Relaxed crystal structures

Na6CdCl8 (Fm-3m), relaxed in r2SCAN:
{"group": "Fm-3m", "cell": {"a": 11.213}, "sites": [["Na", "24d", 0, 0.25, 0.25], ["Cd", "4a", 0, 0, 0], ["Cl", "8c", 0.25, 0.25, 0.25], ["Cl", "24e", 0.2361, 0, 0]]}

Na6MgCl8 (Fm-3m), relaxed in r2SCAN:
{"group": "Fm-3m", "cell": {"a": 11.153}, "sites": [["Na", "24d", 0, 0.25, 0.25], ["Mg", "4a", 0, 0, 0], ["Cl", "8c", 0.25, 0.25, 0.25], ["Cl", "24e", 0.2269, 0, 0]]}

Mg6HfO8 (Fm-3m), relaxed in r2SCAN:
{"group": "Fm-3m", "cell": {"a": 8.563}, "sites": [["Mg", "24d", 0, 0.25, 0.25], ["Hf", "4a", 0, 0, 0], ["O", "8c", 0.25, 0.25, 0.25], ["O", "24e", 0.2393, 0, 0]]}

HfO2 (P-3m1), relaxed in r2SCAN:
{"group": "P-3m1", "cell": {"a": 3.233, "c": 4.826}, "sites": [["Hf", "1a", 0, 0, 0], ["O", "2d", "1/3", "2/3", 0.1988]]}

Li6CaBr8 (Fm-3m), relaxed in r2SCAN:
{"group": "Fm-3m", "cell": {"a": 11.142}, "sites": [["Li", "24d", 0, 0.25, 0.25], ["Ca", "4a", 0, 0, 0], ["Br", "8c", 0.25, 0.25, 0.25], ["Br", "24e", 0.2544, 0, 0]]}

Li6MgBr6Cl2 (Fm-3m), relaxed in r2SCAN:
{"group": "Fm-3m", "cell": {"a": 10.798}, "sites": [["Li", "24d", 0, 0.25, 0.25], ["Mg", "4a", 0, 0, 0], ["Cl", "8c", 0.25, 0.25, 0.25], ["Br", "24e", 0.2458, 0, 0]]}

Li6MgBr6Cl2 (R3m), relaxed in r2SCAN:
{"group": "R3m", "cell": {"a": 7.645, "c": 18.727}, "sites": [["Mg", "3a", 0, 0, 0], ["Cl", "3a", 0, 0, 0.2484], ["Cl", "3a", 0, 0, 0.7484], ["Li", "9b", 0.8406, 0.1594, 0.1712], ["Li", "9b", 0.1738, 0.8262, 0.338], ["Br", "9b", 0.1638, 0.8362, 0.082], ["Br", "9b", 0.8362, 0.1638, 0.9182]]}

Ca6ZrO8 (Fm-3m), relaxed in r2SCAN:
{"group": "Fm-3m", "cell": {"a": 9.542}, "sites": [["Ca", "24d", 0, 0.25, 0.25], ["Zr", "4a", 0, 0, 0], ["O", "8c", 0.25, 0.25, 0.25], ["O", "24e", 0.2214, 0, 0]]}

Li6MgBr6Cl2 (Imm2), relaxed in r2SCAN:
{"group": "Imm2", "cell": {"a": 10.724, "b": 7.702, "c": 7.679}, "sites": [["Mg", "2a", 0, 0, 0], ["Li", "2a", 0, 0, 0.4873], ["Li", "2b", 0, 0.5, 0.0024], ["Li", "8e", 0.2439, 0.2498, 0.2489], ["Cl", "4d", 0, 0.2308, 0.2319], ["Br", "4d", 0, 0.2437, 0.7546], ["Br", "4c", 0.249, 0, -0.0014], ["Br", "4c", 0.2507, 0, 0.4997]]}

Li6MgBr6Cl2 (Cm), relaxed in r2SCAN:
{"group": "Cm", "cell": {"a": 14.165, "b": 8.322, "c": 6.591, "beta": 90.02}, "sites": [["Mg", "2a", 0.6667, 0, 0], ["Li", "4b", 0.4284, 0.232, 0.0059], ["Li", "4b", 0.0905, 0.2347, 0.5277], ["Li", "2a", 0.3332, 0, 0.5173], ["Li", "2a", 0.8459, 0, 0.4944], ["Cl", "4b", 0.0883, 0.2701, 0.8868], ["Br", "2a", 0.3376, 0, 0.8926], ["Br", "2a", 0.8391, 0, 0.8887], ["Br", "2a", 0.1695, 0, 0.3888], ["Br", "2a", 0.6714, 0, 0.3866], ["Br", "4b", 0.4245, 0.2475, 0.39]]}
